Relaxed surfaces of Pt5Si9 (P63/mmc)

Miller indices refer to the conventional cell with roughly a = 4.0 Å, c = 32.3 Å. A slab's termination, or an adsorbate's site, needn't be the most stable one. Unless it was free, the lattice is the bulk crystal's, which may come from another functional.

A (10-16) slab (40 Pt and 72 Si atoms), relaxed in r2SCAN with the first 42 atoms held:
112
Lattice="3.9928 0 0 0 38.4501 0 0 0 27.4263" pbc="T T F"
Pt 0 8.273 11.391
Si 1.996 19.253 11.582
Si 0 13.158 11.783
Si 1.996 6.862 11.855
Pt 0 0.693 12.009
Pt 0 35.097 12.154
Pt 1.996 11.762 12.258
Pt 0 30.987 12.258
Pt 0 26.876 12.361
Pt 0 22.83 12.506
Si 0 10.366 12.732
Si 1.996 16.662 12.66
Si 1.996 4.271 12.933
Pt 0 15.25 13.124
Pt 0 2.983 13.477
Si 0 37.234 13.523
Si 1.996 13.876 13.613
Si 0 33.101 13.613
Si 1.996 35.265 13.63
Si 1.996 1.216 13.713
Si 0 20.441 13.713
Si 0 28.969 13.702
Si 1.996 31.139 13.724
Si 0 7.781 13.814
Si 0 24.843 13.796
Si 1.996 27.006 13.814
Pt 1.996 18.674 13.95
Si 1.996 22.874 13.903
Pt 1.996 6.407 14.302
Si 0 17.387 14.494
Si 1.996 11.292 14.695
Si 0 4.996 14.766
Pt 1.996 37.277 14.92
Pt 1.996 33.231 15.065
Pt 0 9.896 15.169
Pt 1.996 29.121 15.169
Pt 1.996 25.011 15.273
Pt 1.996 20.964 15.417
Si 1.996 8.5 15.643
Si 0 14.796 15.571
Si 0 2.405 15.844
Pt 1.996 13.384 16.036
Si 1.996 7.924 7.296
Si 1.996 0.406 7.807
Pt 0 6.579 7.764
Si 0 1.851 7.87
Si 0 32.13 7.941
Si 1.996 5.132 8.09
Si 0 11.516 8.057
Si 1.996 30.7 8.073
Pt 1.996 10.121 8.481
Si 0 8.722 8.912
Si 1.996 15.018 8.938
Pt 1.996 2.665 8.985
Pt 0 13.603 9.368
Pt 1.996 37.101 9.443
Pt 1.996 32.852 9.462
Pt 1.996 28.825 9.627
Si 1.996 12.228 9.785
Si 0 18.504 9.878
Pt 1.996 24.34 10.027
Si 0 6.101 10.063
Pt 1.996 17.106 10.25
Si 1.996 0.764 10.567
Pt 1.996 4.826 10.619
Si 1.996 34.984 10.603
Si 0 15.724 10.662
Si 1.996 26.675 10.748
Si 0 37.089 10.699
Si 0 3.123 10.826
Si 1.996 22.064 10.845
Si 1.996 30.888 10.82
Si 0 33.054 10.793
Si 1.996 9.665 10.872
Si 0 28.822 10.858
Pt 0 20.5 11.147
Si 0 24.81 11.075
Pt 1.996 1.158 16.28
Si 1.996 35.298 16.351
Si 0 11.992 16.555
Si 1.996 18.535 16.601
Si 1.996 27.054 16.633
Si 0 29.22 16.606
Si 1.996 31.286 16.568
Si 0 38.043 16.581
Si 1.996 23.019 16.727
Si 0 33.432 16.678
Si 1.996 5.934 16.764
Pt 0 16.832 16.807
Si 0 25.123 16.823
Si 0 20.893 16.859
Pt 0 4.552 17.177
Si 1.996 15.557 17.363
Pt 0 35.768 17.399
Si 1.996 3.154 17.548
Si 0 9.43 17.641
Pt 0 31.282 17.8
Pt 0 23.007 17.984
Pt 0 27.256 17.965
Pt 1.996 8.055 18.059
Pt 0 18.992 18.442
Si 0 6.64 18.488
Si 1.996 12.936 18.514
Pt 0 11.536 18.946
Si 0 16.526 19.337
Si 1.996 10.141 19.369
Si 0 29.407 19.354
Si 1.996 27.978 19.485
Si 1.996 19.806 19.556
Si 0 21.252 19.62
Pt 1.996 15.079 19.662
Si 0 13.734 20.13

A (10-15) slab (40 Pt and 72 Si atoms), relaxed in r2SCAN with the first 47 atoms held:
112
Lattice="3.9928 0 0 1.9964 36.6999 0 0 0 26.9363" pbc="T T F"
Si 1.996 1.441 11.184
Si 3.993 3.881 11.181
Pt 3.993 23.702 11.313
Pt 3.993 9.102 11.356
Si 3.993 14.002 11.36
Si 1.996 36.186 11.447
Si 3.993 34.028 11.601
Si 1.996 7.732 11.931
Pt 1.996 12.648 11.943
Si 1.996 32.081 11.868
Si 1.996 17.565 11.956
Si 3.993 29.916 12.018
Si 1.996 27.969 12.285
Si 3.993 25.81 12.439
Si 3.993 11.294 12.527
Pt 3.993 16.195 12.53
Pt 3.993 1.595 12.573
Si 3.993 21.416 12.706
Si 1.996 23.856 12.702
Pt 1.996 34.273 13.039
Si 1.996 14.864 13.126
Pt 1.996 19.674 13.082
Si 1.996 5.234 13.21
Pt 1.996 30.184 13.468
Si 3.993 18.433 13.726
Si 3.993 8.804 13.81
Pt 3.993 3.994 13.855
Pt 1.996 26.095 13.898
Si 1.996 2.252 14.231
Si 1.996 36.512 14.234
Pt 1.996 7.473 14.406
Si 1.996 12.373 14.41
Pt 1.996 22.073 14.363
Si 3.993 34.557 14.497
Si 1.996 32.399 14.651
Si 3.993 30.452 14.918
Si 3.993 6.103 14.981
Pt 3.993 11.019 14.993
Si 3.993 15.936 15.006
Si 1.996 28.287 15.068
Si 3.993 26.339 15.335
Si 1.996 24.181 15.489
Si 1.996 9.665 15.577
Pt 1.996 14.566 15.58
Pt 3.993 36.666 15.623
Si 1.996 19.787 15.756
Si 3.993 22.227 15.752
Si 1.995 8.39 7.305
Si 3.993 0.29 7.439
Si 3.993 12.031 7.768
Pt 3.992 7.079 7.882
Si 3.992 2.751 8.028
Pt 1.997 29.649 8.178
Si 1.996 5.659 8.326
Pt 1.996 10.674 8.303
Pt 1.997 34.729 8.339
Si 1.997 15.587 8.366
Si 1.996 1.056 8.569
Si 1.996 32.019 8.745
Si 3.993 9.312 8.848
Pt 1.995 25.016 8.764
Pt 3.993 14.212 8.905
Si 3.993 33.699 8.896
Si 3.994 19.153 9.012
Si 1.996 27.468 9.192
Si 3.993 29.657 9.332
Pt 1.995 3.277 9.413
Si 1.997 12.883 9.435
Pt 1.997 17.764 9.505
Si 1.997 22.791 9.718
Si 3.992 25.606 9.726
Si 3.994 16.427 10.029
Pt 3.993 35.923 10.108
Si 3.992 6.808 10.218
Pt 3.994 21.232 10.165
Pt 3.993 31.844 10.491
Si 1.998 19.974 10.648
Si 1.996 10.445 10.725
Pt 1.996 5.577 10.866
Pt 3.993 27.725 10.871
Pt 3.993 18.057 16.073
Pt 3.992 32.636 16.082
Si 3.993 13.222 16.212
Si 3.992 3.689 16.292
Pt 3.993 28.527 16.449
Si 1.996 16.839 16.727
Pt 1.995 2.43 16.778
Si 1.996 7.241 16.91
Pt 3.993 24.456 16.859
Si 3.993 0.87 17.221
Si 3.993 34.777 17.211
Pt 3.992 5.901 17.432
Pt 3.994 20.411 17.397
Si 3.993 10.784 17.502
Si 3.993 30.715 17.647
Si 1.996 32.923 17.713
Si 1.996 4.513 17.918
Pt 1.996 9.455 18.03
Si 1.996 14.347 18.093
Si 3.992 26.653 18.086
Si 1.996 28.506 18.106
Pt 1.996 35.351 18.191
Si 3.993 22.675 18.542
Si 3.993 8.078 18.576
Pt 3.993 12.991 18.637
Si 3.993 17.982 18.599
Si 1.997 21.239 18.608
Si 1.996 25.416 18.815
Pt 1.996 30.807 18.817
Pt 1.996 16.581 19.061
Si 1.996 11.634 19.168
Si 3.993 15.27 19.646
